Relaxed structures: Fm-3m Cu(111) on Pmmn Cu3Ge(100)

4 cells of Cu(111) on 1 of Cu3Ge(100), with [1-21] along [001]; the film is strained by +3.4% and +3.4% in the plane and −2.2% along its normal. The learned potential PET-MAD placed the film on the substrate, for up to three pairs of terminations. DFT then relaxed up to 6 Å on each side of the interface, with the rest of the substrate held and the rest of the film rigid, and the same atoms of each slab alone.

The interface (42 Cu and 6 Ge atoms), relaxed in r2SCAN+rVV10:
48
Lattice="4.5194 0 0 0 5.2182 0 0 0 35.84" pbc="T T F"
Ge 3.746 2.613 6.704
Cu 3.767 0.004 6.838
Cu 1.512 1.326 6.851
Cu 1.51 3.897 6.851
Ge 0.799 0.003 8.871
Cu 3.017 1.333 8.905
Cu 0.712 2.611 8.915
Cu 3.018 3.891 8.903
Cu 3.786 0 10.955
Cu 1.521 1.298 10.959
Ge 3.74 2.609 10.988
Cu 1.52 3.921 10.958
Ge 0.797 0 13.032
Cu 3.008 1.312 13.043
Cu 3.008 3.906 13.042
Cu 0.756 2.61 13.053
Cu 3.785 0 15.114
Cu 1.525 1.292 15.118
Ge 3.727 2.609 15.135
Cu 1.526 3.927 15.118
Ge 0.771 0 17.218
Cu 3.006 1.319 17.198
Cu 0.757 2.609 17.203
Cu 3.005 3.899 17.198
Cu 3.767 0 19.23
Cu 1.515 1.32 19.242
Cu 3.763 2.609 19.244
Cu 1.514 3.899 19.242
Cu 2.278 0 21.23
Cu 0.011 1.302 21.235
Cu 2.267 2.609 21.235
Cu 0.011 3.915 21.236
Cu 0.769 0 23.235
Cu 3.026 1.305 23.234
Cu 0.764 2.609 23.235
Cu 3.026 3.913 23.234
Cu 3.786 0 25.23
Cu 1.526 1.305 25.23
Cu 3.786 2.609 25.23
Cu 1.526 3.914 25.23
Cu 0.021 1.3 27.221
Cu 2.281 2.605 27.221
Cu 0.021 3.909 27.221
Cu 2.281 5.214 27.221
Cu 3.034 1.301 29.197
Cu 0.774 2.606 29.197
Cu 3.034 3.91 29.197
Cu 0.774 5.215 29.197

The slab of Pmmn Cu3Ge(100) alone (18 Cu and 6 Ge atoms), relaxed in r2SCAN+rVV10:
24
Lattice="4.5194 0 0 0 5.2182 0 0 0 24" pbc="T T F"
Ge 3.746 2.613 6.705
Cu 3.767 0.004 6.839
Cu 1.512 1.326 6.851
Cu 1.51 3.897 6.852
Ge 0.799 0.003 8.872
Cu 3.017 1.333 8.905
Cu 0.712 2.611 8.916
Cu 3.018 3.891 8.904
Cu 3.786 0 10.956
Cu 1.521 1.298 10.959
Ge 3.74 2.609 10.988
Cu 1.52 3.921 10.959
Ge 0.785 0.001 13.031
Cu 3.01 1.312 13.07
Cu 0.759 2.61 13.065
Cu 3.01 3.907 13.069
Cu 1.513 1.273 15.139
Cu 1.513 3.946 15.139
Cu 3.796 0 15.157
Ge 3.755 2.61 15.188
Cu 3.015 1.301 17.22
Cu 0.774 2.61 17.238
Cu 3.015 3.918 17.22
Ge 0.789 0.001 17.363

The strained slab of Fm-3m Cu(111) alone (24 Cu atoms), relaxed in r2SCAN+rVV10:
24
Lattice="4.5194 0 0 0 5.2182 0 0 0 23.04" pbc="T T F"
Cu 1.51 1.303 6.559
Cu 3.77 2.607 6.559
Cu 1.51 3.912 6.559
Cu 3.77 5.217 6.559
Cu 0.003 1.304 8.534
Cu 2.263 2.608 8.534
Cu 0.003 3.912 8.534
Cu 2.263 5.217 8.534
Cu 0.755 0 10.524
Cu 3.015 1.304 10.524
Cu 0.755 2.609 10.524
Cu 3.015 3.913 10.524
Cu 3.767 0 12.514
Cu 1.507 1.305 12.514
Cu 3.767 2.609 12.514
Cu 1.507 3.914 12.514
Cu 0.002 1.3 14.505
Cu 2.262 2.605 14.505
Cu 0.002 3.909 14.505
Cu 2.262 5.214 14.505
Cu 3.015 1.301 16.481
Cu 0.755 2.606 16.481
Cu 3.015 3.91 16.481
Cu 0.755 5.215 16.481
